Relaxed surfaces of LuBiNi (F-43m)

Miller indices refer to the conventional cell with roughly a = 6.3 Å. A slab's termination, or an adsorbate's site, needn't be the most stable one. Unless it was free, the lattice is the bulk crystal's, which may come from another functional.

A (100) slab (10 Bi, 10 Lu and 10 Ni atoms), relaxed in r2SCAN:
30
Lattice="6.3519 0 0 0 6.3519 0 0 0 31.1198" pbc="T T F"
Ni 1.588 4.764 8.041
Bi 3.245 0.07 9.069
Bi 6.283 3.106 9.069
Lu 3.159 3.194 9.308
Lu 0.017 6.334 9.308
Ni 1.588 1.588 10.825
Ni 4.764 4.764 10.826
Lu 0.009 3.185 12.344
Lu 3.167 6.342 12.344
Bi 6.346 0.006 12.411
Bi 3.181 3.17 12.411
Ni 4.764 1.588 13.965
Ni 1.588 4.764 13.969
Lu 0.001 0 15.56
Bi 3.177 0 15.56
Lu 3.175 3.176 15.56
Bi 6.351 3.176 15.56
Ni 1.588 1.588 17.15
Ni 4.764 4.764 17.155
Bi 3.181 3.182 18.709
Bi 6.346 6.346 18.709
Lu 3.167 0.01 18.776
Lu 0.009 3.166 18.776
Ni 4.764 1.588 20.294
Ni 1.588 4.764 20.294
Lu 0.017 0.018 21.812
Lu 3.159 3.158 21.812
Bi 6.283 3.246 22.051
Bi 3.245 6.282 22.051
Ni 1.588 1.588 23.079

A (100) slab (5 Bi, 5 Lu and 5 Ni atoms), relaxed in r2SCAN with the first 6 atoms held:
15
Lattice="4.4915 0 0 0 4.4915 0 0 0 29.5318" pbc="T T F"
Lu 0 0 12.384
Bi 2.246 2.246 12.384
Ni 0 2.246 13.972
Bi 0 0 15.56
Lu 2.246 2.246 15.56
Ni 2.246 0 17.148
Ni 0 2.246 7.946
Bi 0 0 9.101
Lu 2.246 2.246 9.277
Ni 2.246 0 10.831
Bi 2.246 2.246 18.706
Lu 0 0 18.767
Ni 0 2.246 20.299
Lu 2.246 2.246 21.813
Bi 0 0 22.024

A (110) slab (7 Bi, 7 Lu and 7 Ni atoms), relaxed in r2SCAN:
21
Lattice="4.4915 0 0 0 6.3519 0 0 0 28.7144" pbc="T T F"
Bi 0 3.215 7.42
Lu 0 0.049 7.703
Ni 2.246 1.614 7.795
Lu 2.246 3.15 9.817
Ni 0 4.785 9.857
Bi 2.246 6.312 9.88
Ni 2.246 1.568 12.116
Bi 0 3.167 12.098
Lu 0 6.343 12.115
Lu 2.246 3.152 14.357
Ni 0 4.75 14.357
Bi 2.246 6.329 14.357
Ni 2.246 1.568 16.598
Bi 0 3.167 16.617
Lu 0 6.343 16.599
Bi 2.246 6.312 18.835
Lu 2.246 3.15 18.897
Ni 0 4.785 18.857
Ni 2.246 1.614 20.919
Lu 0 0.049 21.012
Bi 0 3.215 21.294

A (111) slab (4 Bi, 4 Lu and 4 Ni atoms), relaxed in r2SCAN with the first 6 atoms held:
12
Lattice="4.4915 0 0 -2.2457 3.8897 0 0 0 28.0755" pbc="T T F"
Bi 2.246 1.297 11.287
Ni 0 0 12.204
Lu 0 2.593 13.121
Bi 0 0 14.955
Ni 0 2.593 15.871
Lu 2.246 1.297 16.788
Bi 0 2.593 7.683
Ni 2.246 1.297 8.512
Lu 0 0 9.418
Bi 0 2.593 18.627
Ni 2.246 1.297 19.564
Lu 0 0 20.488

A (331) slab (10 Bi, 10 Lu and 10 Ni atoms), relaxed in r2SCAN with the first 12 atoms held:
30
Lattice="4.4915 0 0 2.2457 9.789 0 0 0 29.0837" pbc="T T F"
Bi 4.491 4.122 11.992
Ni 2.246 2.576 12.356
Lu 4.491 1.03 12.72
Bi 2.246 7.728 13.449
Ni 4.491 6.182 13.813
Lu 2.246 4.637 14.178
Bi 2.246 1.546 14.906
Ni 0 0 15.27
Lu 4.491 8.243 15.635
Bi 4.491 5.152 16.363
Ni 2.246 3.606 16.728
Lu 4.491 2.061 17.092
Bi 4.491 3.003 7.595
Ni 2.246 1.637 8.168
Lu 0 0 8.426
Bi 2.246 6.72 8.891
Ni 4.491 5.147 9.394
Lu 2.246 3.679 9.782
Bi 2.246 0.511 10.576
Ni 2.246 8.768 10.883
Lu 4.491 7.17 11.177
Bi 2.246 8.757 17.862
Ni 4.491 7.25 18.217
Lu 2.246 5.664 18.585
Bi 2.246 2.501 19.228
Ni 4.491 1.007 19.649
Lu 4.491 9.228 20.138
Ni 2.246 4.551 20.898
Bi 4.491 6.17 20.91
Lu 4.491 3.061 21.309

A (210) slab (20 Bi, 20 Lu and 20 Ni atoms), relaxed in r2SCAN:
60
Lattice="6.3519 0 0 0 14.2033 0 0 0 29.4433" pbc="T T F"
Ni 4.684 1.853 7.93
Bi 3.07 14.026 8.107
Bi 6.231 7.038 8.198
Lu 6.298 0.008 8.481
Lu 3.06 7.21 8.524
Ni 1.575 5.092 9.22
Ni 4.76 12.121 9.221
Bi 0.031 2.934 9.598
Lu 0.028 9.845 9.737
Bi 3.191 10.007 9.659
Lu 3.172 2.765 9.78
Ni 1.571 0.698 10.477
Ni 4.744 7.83 10.503
Lu 0.024 5.716 11.155
Bi 3.226 5.663 11.198
Bi 0.057 12.733 11.195
Lu 3.213 12.803 11.155
Ni 4.783 3.548 11.87
Ni 1.598 10.641 11.881
Lu 0.013 1.438 12.537
Bi 3.195 1.419 12.597
Bi 0.018 8.529 12.607
Lu 3.191 8.544 12.584
Ni 1.617 6.4 13.31
Ni 4.795 13.496 13.304
Bi 0.032 4.26 14.003
Lu 3.204 4.259 14.015
Lu 0.028 11.359 14.024
Bi 3.206 11.361 14.021
Ni 1.606 2.127 14.707
Ni 4.782 9.235 14.736
Bi 0.03 0.002 15.422
Lu 3.204 0.004 15.419
Lu 0.028 7.104 15.429
Bi 3.208 7.103 15.44
Ni 4.793 4.963 16.134
Ni 1.619 12.07 16.139
Bi 3.194 2.834 16.836
Bi 0.02 9.944 16.846
Lu 0.015 2.818 16.859
Lu 3.189 9.925 16.907
Ni 4.774 0.722 17.563
Ni 1.607 7.815 17.573
Bi 0.05 5.7 18.245
Bi 3.232 12.832 18.248
Lu 3.2 5.647 18.288
Lu 0.037 12.763 18.288
Ni 1.569 3.533 18.94
Ni 4.747 10.665 18.966
Lu 3.204 1.517 19.706
Lu 6.348 8.598 19.663
Bi 0.015 1.355 19.784
Bi 3.207 8.428 19.845
Ni 4.751 6.27 20.223
Ni 1.584 13.445 20.222
Lu 6.236 4.153 20.919
Lu 3.122 11.355 20.963
Bi 3.055 4.325 21.245
Bi 6.246 11.54 21.336
Ni 1.508 9.509 21.513

A (310) slab (11 Bi, 11 Lu and 11 Ni atoms), relaxed in r2SCAN with the first 12 atoms held:
33
Lattice="6.3519 0 0 0 10.0433 0 0 0 26.2876" pbc="T T F"
Lu 0 2.009 11.637
Bi 3.176 2.009 11.637
Ni 1.588 7.03 11.637
Ni 4.764 0 12.642
Bi 0 5.022 12.642
Lu 3.176 5.022 12.642
Ni 1.588 3.013 13.646
Lu 0 8.035 13.646
Bi 3.176 8.035 13.646
Bi 0 1.004 14.65
Lu 3.176 1.004 14.65
Ni 4.764 6.026 14.65
Bi 3.032 9.972 7.513
Lu 6.189 0.152 7.814
Bi 0.017 3.082 8.555
Lu 3.207 2.924 8.676
Ni 4.747 8.137 8.787
Bi 3.194 6.011 9.486
Lu 0.021 5.997 9.647
Ni 1.566 1.013 9.676
Ni 4.756 4.016 10.643
Lu 3.19 9.035 10.608
Bi 0.037 9.022 10.663
Lu 0.013 4.034 15.624
Ni 1.525 9.064 15.634
Bi 3.227 3.983 15.761
Ni 4.718 1.909 16.5
Lu 3.122 7.124 16.593
Bi 6.29 7.007 16.822
Ni 1.598 5.137 17.346
Lu 6.266 10.042 17.565
Bi 3.022 0.246 17.861
Ni 4.61 8.309 18.327
